Relaxed crystal structures

Zn2Ga2O5 (I4/mmm), relaxed in r2SCAN:
{"group": "I4/mmm", "cell": {"a": 3.76, "c": 15.187}, "sites": [["Zn", "4c", 0, 0.5, 0], ["Ga", "4e", 0, 0, 0.2995], ["O", "2a", 0, 0, 0], ["O", "4d", 0, 0.5, 0.25], ["O", "4e", 0, 0, 0.4163]]}

Zn2Ga2O5 (Imma), relaxed in r2SCAN:
{"group": "Imma", "cell": {"a": 5.937, "b": 5.906, "c": 41.971}, "sites": [["Ga", "4a", 0, 0, 0], ["Zn", "4b", 0, 0, 0.5], ["O", "8i", 0.2403, 0.25, 0.001], ["Zn", "8i", 0.2425, 0.25, 0.0533], ["Zn", "8i", 0.238, 0.25, 0.944], ["O", "8h", 0, -0.0036, 0.0456], ["O", "8h", 0, 0.4952, 0.5518], ["Ga", "8h", 0, 0.5049, 0.6038], ["O", "8i", 0.2785, 0.25, 0.1007], ["O", "8i", 0.2808, 0.25, 0.8965], ["Zn", "4e", 0, 0.25, 0.1265], ["Ga", "8i", 0.2474, 0.25, 0.849], ["O", "8h", 0, 0.9759, 0.1534], ["O", "8h", 0, 0.4748, 0.6501], ["Zn", "4e", 0, 0.25, 0.3232], ["Ga", "8h", 0, -0.0007, 0.2008], ["O", "8i", 0.2248, 0.25, 0.2029], ["O", "8i", 0.2251, 0.25, 0.8015], ["Zn", "4e", 0, 0.25, 0.725], ["Ga", "4c", 0.25, 0.25, 0.25], ["O", "8h", 0, 0.024, 0.248]]}

Zn2Ga2O5 (C2/m), relaxed in r2SCAN:
{"group": "C2/m", "cell": {"a": 10.247, "b": 29.551, "c": 5.943, "beta": 125.45}, "sites": [["Ga", "2a", 0, 0, 0], ["Ga", "2c", 0, 0, 0.5], ["Zn", "4i", 0.6287, 0, 0.3789], ["O", "4i", 0.2382, 0, 0.2137], ["O", "4i", 0.2383, 0, 0.7626], ["Ga", "8j", 0.2484, 0.0497, -0.0015], ["O", "8j", 0.0106, 0.0451, 0.7608], ["O", "8j", 0.4895, 0.0541, 0.2403], ["Ga", "4h", 0, 0.598, 0.5], ["Ga", "4g", 0, 0.598, 0], ["Zn", "8j", 0.8709, 0.1, 0.6183], ["O", "8j", 0.7358, 0.0986, 0.2115], ["O", "8j", 0.7362, 0.099, 0.7584], ["Ga", "8j", 0.2443, 0.1491, -0.0034], ["O", "8j", 0.4835, 0.1462, 0.229], ["O", "8j", 0.0145, 0.1525, 0.7534], ["Zn", "4g", 0, 0.1963, 0], ["Ga", "4h", 0, 0.197, 0.5], ["Zn", "4h", 0, 0.6981, 0.5], ["Zn", "4g", 0, 0.6986, 0], ["O", "8j", 0.2553, 0.1986, 0.2325], ["O", "8j", 0.243, 0.199, 0.7574], ["Zn", "4e", 0.25, 0.25, 0], ["Zn", "4f", 0.25, 0.25, 0.5], ["O", "8j", -0.011, 0.248, 0.732]]}

Zn2Ga2O5 (C2/m), relaxed in r2SCAN:
{"group": "C2/m", "cell": {"a": 10.253, "b": 5.92, "c": 24.328, "beta": 98.11}, "sites": [["Ga", "2b", 0, 0.5, 0], ["Zn", "4e", 0.25, 0.25, 0], ["O", "4i", 0.3501, 0, 0.0505], ["O", "4i", 0.8429, 0, 0.0538], ["O", "8j", 0.0937, 0.268, 0.0506], ["Zn", "4i", 0.6978, 0, 0.1011], ["Zn", "4i", 0.1846, 0, 0.0938], ["Zn", "8j", 0.9433, 0.2495, 0.1006], ["O", "4i", 0.054, 0, 0.1547], ["O", "4i", 0.5595, 0, 0.1565], ["O", "8j", 0.2972, 0.2626, 0.1561], ["Ga", "4i", 0.8958, 0, 0.2034], ["Ga", "8j", 0.6529, 0.2451, 0.2029], ["O", "4i", 0.748, 0, 0.2465], ["O", "4i", 0.2321, 0, 0.2493], ["O", "8j", 0.508, 0.277, 0.2489], ["Zn", "4i", 0.4245, 0, 0.2733], ["Ga", "4i", 0.1003, 0, 0.3013], ["Zn", "4i", 0.7759, 0, 0.3285], ["O", "4i", 0.4522, 0, 0.3569], ["O", "4i", 0.9668, 0, 0.3534], ["O", "8j", 0.693, 0.2737, 0.3535], ["Ga", "4i", 0.3004, 0, 0.4005], ["Ga", "8j", 0.0499, 0.2505, 0.4005], ["O", "4i", 0.1477, 0, 0.4434], ["O", "4i", 0.6335, 0, 0.4479], ["O", "8j", 0.9071, 0.2736, 0.4479], ["Zn", "4i", 0.8249, 0, 0.4749], ["Ga", "2d", 0, 0.5, 0.5]]}

Mg2Ga2O5 (C2/m), no spin, relaxed in r2SCAN:
{"group": "C2/m", "cell": {"a": 10.255, "b": 5.905, "c": 24.19, "beta": 98.47}, "sites": [["Ga", "2b", 0, 0.5, 0], ["Mg", "4e", 0.25, 0.25, 0], ["O", "4i", 0.3482, 0, 0.0508], ["O", "4i", 0.8403, 0, 0.0537], ["O", "8j", 0.0967, 0.2676, 0.0509], ["Mg", "4i", 0.6967, 0, 0.0994], ["Mg", "4i", 0.1912, 0, 0.0959], ["Mg", "8j", 0.9448, 0.2471, 0.0977], ["O", "4i", 0.0479, 0, 0.151], ["O", "4i", 0.5567, 0, 0.1529], ["O", "8j", 0.2919, 0.2623, 0.1527], ["Ga", "4i", 0.8926, 0, 0.2006], ["Ga", "8j", 0.649, 0.2445, 0.2006], ["O", "4i", 0.7457, 0, 0.2445], ["O", "4i", 0.2286, 0, 0.247], ["O", "8j", 0.5048, 0.2764, 0.2466], ["Mg", "4i", 0.421, 0, 0.2707], ["Ga", "4i", 0.0976, 0, 0.2997], ["Mg", "4i", 0.7737, 0, 0.3266], ["O", "4i", 0.4499, 0, 0.355], ["O", "4i", 0.9644, 0, 0.3519], ["O", "8j", 0.6912, 0.2727, 0.352], ["Ga", "4i", 0.299, 0, 0.3994], ["Ga", "8j", 0.0485, 0.2506, 0.3995], ["O", "4i", 0.1472, 0, 0.443], ["O", "4i", 0.6332, 0, 0.4475], ["O", "8j", 0.9063, 0.2727, 0.4474], ["Mg", "4i", 0.8246, 0, 0.4749], ["Ga", "2d", 0, 0.5, 0.5]]}

Mg2Ga2O5 (Imma), no spin, relaxed in r2SCAN:
{"group": "Imma", "cell": {"a": 5.92, "b": 5.888, "c": 41.838}, "sites": [["Ga", "4a", 0, 0, 0], ["Mg", "4b", 0, 0, 0.5], ["O", "8i", 0.2451, 0.25, 0.0002], ["Mg", "8i", 0.2457, 0.25, 0.052], ["Mg", "8i", 0.2426, 0.25, 0.9459], ["O", "8h", 0, -0.0006, 0.0456], ["O", "8h", 0, 0.4979, 0.55], ["Ga", "8h", 0, 0.5056, 0.603], ["O", "8i", 0.2782, 0.25, 0.0993], ["O", "8i", 0.2799, 0.25, 0.8981], ["Mg", "4e", 0, 0.25, 0.125], ["Ga", "8i", 0.2464, 0.25, 0.85], ["O", "8h", 0, 0.9775, 0.1525], ["O", "8h", 0, 0.4755, 0.6492], ["Mg", "4e", 0, 0.25, 0.3239], ["Ga", "8h", 0, -0.0006, 0.2003], ["O", "8i", 0.2261, 0.25, 0.2025], ["O", "8i", 0.2262, 0.25, 0.8021], ["Mg", "4e", 0, 0.25, 0.7248], ["Ga", "4c", 0.25, 0.25, 0.25], ["O", "8h", 0, 0.0226, 0.2479]]}

Zn2Ga2O5 (C2/m), relaxed in r2SCAN:
{"group": "C2/m", "cell": {"a": 42.567, "b": 5.914, "c": 5.938, "beta": 97.07}, "sites": [["Zn", "4e", 0.25, 0.25, 0], ["Zn", "4f", 0.25, 0.25, 0.5], ["O", "4i", 0.756, 0, 0.7482], ["O", "4i", 0.7511, 0, 0.2627], ["Ga", "4i", 0.8031, 0, 0.8152], ["Zn", "4i", 0.804, 0, 0.2978], ["Zn", "4i", 0.2969, 0, 0.747], ["Zn", "4i", 0.329, 0, 0.1265], ["O", "8j", 0.7997, 0.7577, 0.0387], ["O", "8j", 0.8058, 0.7681, 0.5738], ["Ga", "8j", 0.8533, 0.7562, 0.6163], ["O", "4i", 0.8508, 0, 0.8415], ["O", "4i", 0.8524, 0, 0.3919], ["O", "4i", 0.3539, 0, 0.8475], ["O", "4i", 0.3561, 0, 0.4026], ["Zn", "4i", 0.8776, 0, 0.1384], ["Ga", "4i", 0.4017, 0, 0.915], ["Ga", "4i", 0.4028, 0, 0.417], ["O", "8j", 0.9042, 0.7247, 0.166], ["O", "8j", 0.9002, 0.725, 0.6649], ["Zn", "4i", 0.9267, 0, 0.6853], ["Ga", "8j", 0.9511, 0.7499, 0.206], ["O", "4i", 0.9532, 0, 0.983], ["O", "4i", 0.9531, 0, 0.4339], ["O", "4i", 0.449, 0, 0.9798], ["O", "4i", 0.4492, 0, 0.4312], ["Zn", "4i", 0.4755, 0, 0.7297], ["Ga", "2a", 0, 0, 0], ["Ga", "2c", 0, 0, 0.5], ["O", "8j", 0.9979, 0.7744, 0.2481]]}

Mg2Ga2O5 (C2/m), no spin, relaxed in r2SCAN:
{"group": "C2/m", "cell": {"a": 42.168, "b": 5.904, "c": 5.944, "beta": 96.78}, "sites": [["Mg", "4e", 0.25, 0.25, 0], ["Mg", "4f", 0.25, 0.25, 0.5], ["O", "4i", 0.7544, 0, 0.7526], ["O", "4i", 0.7507, 0, 0.2595], ["Ga", "4i", 0.8011, 0, 0.812], ["Mg", "4i", 0.802, 0, 0.2973], ["Mg", "4i", 0.2979, 0, 0.7619], ["Mg", "4i", 0.327, 0, 0.1461], ["O", "8j", 0.7994, 0.7547, 0.0352], ["O", "8j", 0.803, 0.7648, 0.5652], ["Ga", "8j", 0.8516, 0.7573, 0.6172], ["O", "4i", 0.8493, 0, 0.8392], ["O", "4i", 0.8509, 0, 0.3908], ["O", "4i", 0.3504, 0, 0.8527], ["O", "4i", 0.3556, 0, 0.412], ["Mg", "4i", 0.8761, 0, 0.1371], ["Ga", "4i", 0.4001, 0, 0.9197], ["Ga", "4i", 0.402, 0, 0.4229], ["O", "8j", 0.9029, 0.7254, 0.1695], ["O", "8j", 0.8991, 0.7256, 0.6722], ["Mg", "4i", 0.9258, 0, 0.6877], ["Ga", "8j", 0.9505, 0.7499, 0.207], ["O", "4i", 0.9526, 0, 0.9834], ["O", "4i", 0.9525, 0, 0.4357], ["O", "4i", 0.4484, 0, 0.9817], ["O", "4i", 0.4487, 0, 0.4343], ["Mg", "4i", 0.4752, 0, 0.7311], ["Ga", "2a", 0, 0, 0], ["Ga", "2c", 0, 0, 0.5], ["O", "8j", 0.9979, 0.7736, 0.2482]]}

Zn2Ga2O5 (Cmc21), relaxed in r2SCAN:
{"group": "Cmc2_1", "cell": {"a": 5.903, "b": 43.414, "c": 5.877}, "sites": [["Ga", "4a", 0, 0, 0.243], ["O", "8b", 0.2265, 0.0022, -0.007], ["Zn", "4a", 0, 0.5239, 0.4929], ["Ga", "8b", 0.2502, 0.0479, -0.0067], ["O", "4a", 0, 0.0458, 0.22], ["O", "4a", 0, 0.0458, 0.7664], ["O", "4a", 0, 0.55, 0.2196], ["O", "4a", 0, 0.5502, 0.7659], ["Zn", "4a", 0, 0.072, 0.4934], ["Ga", "4a", 0, 0.5959, 0.2427], ["Ga", "4a", 0, 0.5959, 0.7426], ["O", "8b", 0.2743, 0.0937, -0.0066], ["O", "8b", 0.2745, 0.098, 0.4913], ["Zn", "4a", 0, 0.1195, -0.0039], ["Ga", "8b", 0.2455, 0.1436, 0.4938], ["O", "4a", 0, 0.1468, 0.264], ["O", "4a", 0, 0.1438, 0.717], ["O", "4a", 0, 0.6423, 0.2675], ["O", "4a", 0, 0.6419, 0.7192], ["Zn", "4a", 0, 0.6681, 0.9875], ["Ga", "4a", 0, 0.1939, 0.25], ["Zn", "4a", 0, 0.19, 0.765], ["O", "8b", 0.2356, 0.1966, 0.014], ["O", "8b", 0.2249, 0.19, 0.4952], ["Zn", "4a", 0, 0.7065, 0.3976], ["Zn", "8b", 0.2676, 0.2415, -0.0096], ["O", "4a", 0, 0.2422, 0.2623], ["O", "4a", 0, 0.2522, 0.7659]]}

Zn2Ga2O5 (P21), relaxed in r2SCAN:
{"group": "P2_1", "cell": {"a": 5.935, "b": 5.874, "c": 22.161, "beta": 93.6}, "sites": [["Ga", "2a", 0, 0.2348, 0], ["O", "2a", 0.2269, 0.9848, 0.0042], ["O", "2a", 0.775, 0.9847, 0.0042], ["Zn", "2a", 0.5109, 0.4847, 0.0465], ["Ga", "2a", 0.2724, 0.9851, 0.0937], ["Ga", "2a", 0.7717, 0.985, 0.0937], ["O", "2a", 0.0211, 0.2114, 0.0898], ["O", "2a", 0.0212, 0.7585, 0.0898], ["O", "2a", 0.5229, 0.211, 0.0977], ["O", "2a", 0.5229, 0.758, 0.098], ["Zn", "2a", 0.0335, 0.4852, 0.1413], ["Ga", "2a", 0.5441, 0.2342, 0.1878], ["Ga", "2a", 0.5439, 0.7347, 0.1878], ["O", "2a", 0.318, 0.9853, 0.1833], ["O", "2a", 0.7681, 0.9852, 0.1833], ["O", "2a", 0.3204, 0.4828, 0.1919], ["O", "2a", 0.7695, 0.4831, 0.1916], ["Zn", "2a", 0.0551, 0.9879, 0.2333], ["Ga", "2a", 0.3127, 0.4852, 0.2813], ["Ga", "2a", 0.8195, 0.4857, 0.2808], ["O", "2a", 0.066, 0.2556, 0.287], ["O", "2a", 0.0658, 0.7076, 0.2804], ["O", "2a", 0.5661, 0.2585, 0.2788], ["O", "2a", 0.566, 0.712, 0.2781], ["Zn", "2a", 0.5822, 0.9806, 0.3306], ["Ga", "2a", 0.086, 0.243, 0.3784], ["Zn", "2a", 0.0857, 0.7583, 0.3701], ["O", "2a", 0.3218, 0.004, 0.3832], ["O", "2a", 0.8579, 0.0014, 0.3882], ["O", "2a", 0.3115, 0.4873, 0.3717], ["O", "2a", 0.8623, 0.4878, 0.3714], ["Zn", "2a", 0.5959, 0.4078, 0.4063], ["Zn", "2a", 0.3732, 1.0326, 0.4707], ["Zn", "2a", 0.8672, 1.0232, 0.4799], ["O", "2a", 0.1161, 0.2475, 0.4736], ["O", "2a", 0.6207, 0.253, 0.4842]]}

Zn2Ga2O5 (P-1), relaxed in r2SCAN:
{"group": "P-1", "cell": {"a": 5.937, "b": 5.915, "c": 10.897, "alpha": 96.61, "beta": 82.84, "gamma": 90.02}, "sites": [["Ga", "1a", 0, 0, 0], ["Ga", "1c", 0, 0.5, 0], ["O", "2i", 0.2218, 0.2499, 0.0087], ["O", "2i", 0.7757, 0.2485, 0.0074], ["Zn", "2i", 0.4777, 0.7736, 0.0942], ["Ga", "2i", 0.211, 0.2932, 0.1922], ["Ga", "2i", 0.7034, 0.2878, 0.1917], ["O", "2i", 0.454, 0.0648, 0.2043], ["O", "2i", 0.4605, 0.5119, 0.1893], ["O", "2i", 0.9565, 0.0653, 0.1875], ["O", "2i", 0.9558, 0.5155, 0.1855], ["Zn", "2i", 0.9235, 0.8083, 0.2898], ["Ga", "2i", 0.4054, 0.0913, 0.3951], ["Zn", "2i", 0.433, 0.6017, 0.373], ["O", "2i", 0.1741, 0.8538, 0.3945], ["O", "2i", 0.6368, 0.8601, 0.4143], ["O", "2i", 0.1924, 0.3381, 0.3772], ["O", "2i", 0.6421, 0.3278, 0.3794], ["Zn", "2i", 0.9091, 0.2499, 0.4477]]}

Zn2Ga2O5 (C2221), relaxed in r2SCAN:
{"group": "C222_1", "cell": {"a": 5.877, "b": 44.432, "c": 5.86}, "sites": [["Ga", "4a", -0.0001, 0, 0], ["O", "8c", 0.2272, 0.0023, 0.7501], ["Zn", "4b", 0, 0.5235, 0.25], ["Ga", "8c", 0.2502, 0.047, 0.7502], ["O", "8c", 0, 0.0448, 0.9775], ["O", "8c", 0.0002, 0.5492, 0.9773], ["Zn", "4b", 0, 0.0708, 0.25], ["Ga", "8c", 0.0005, 0.5941, -0.0001], ["O", "8c", 0.2738, 0.0918, 0.7501], ["O", "8c", 0.2749, 0.0962, 0.2495], ["Zn", "4b", 0, 0.8828, 0.25], ["Ga", "8c", 0.2484, 0.141, 0.2483], ["O", "8c", -0.0014, 0.1419, 0.0274], ["O", "8c", 0.0006, 0.6395, 0.0224], ["Zn", "4b", 0, 0.334, 0.25], ["Zn", "8c", -0.0061, 0.1866, -0.0114], ["O", "8c", 0.2369, 0.1939, 0.7554], ["O", "8c", 0.2383, 0.1882, 0.2472], ["Ga", "4b", 0, 0.7101, 0.25], ["Zn", "8c", 0.2728, 0.236, 0.7822], ["O", "8c", 0.5388, 0.2417, 1.0226]]}

Zn2Ga2O5 (Pmc21), relaxed in r2SCAN:
{"group": "Pmc2_1", "cell": {"a": 3.089, "b": 9.444, "c": 13.34}, "sites": [["Zn", "2a", 0, 0.0219, 0], ["Zn", "2a", 0, 0.4627, 0.4855], ["Zn", "2b", 0.5, 0.218, 0.6232], ["Zn", "2b", 0.5, 0.2769, 0.114], ["Ga", "2a", 0, 0.0111, 0.2519], ["Ga", "2a", 0, 0.4907, 0.7343], ["Ga", "2b", 0.5, 0.2387, 0.3626], ["Ga", "2b", 0.5, 0.2597, 0.8752], ["O", "2a", 0, 0.0881, 0.6221], ["O", "2a", 0, 0.1072, 0.3874], ["O", "2a", 0, 0.3643, 0.3252], ["O", "2a", 0, 0.3659, 0.8917], ["O", "2a", 0, 0.4093, 0.1102], ["O", "2b", 0.5, 0.1111, 0.7886], ["O", "2b", 0.5, 0.1455, 0.2256], ["O", "2b", 0.5, 0.153, 0.9968], ["O", "2b", 0.5, 0.3321, 0.4958], ["O", "2b", 0.5, 0.383, 0.7217]]}
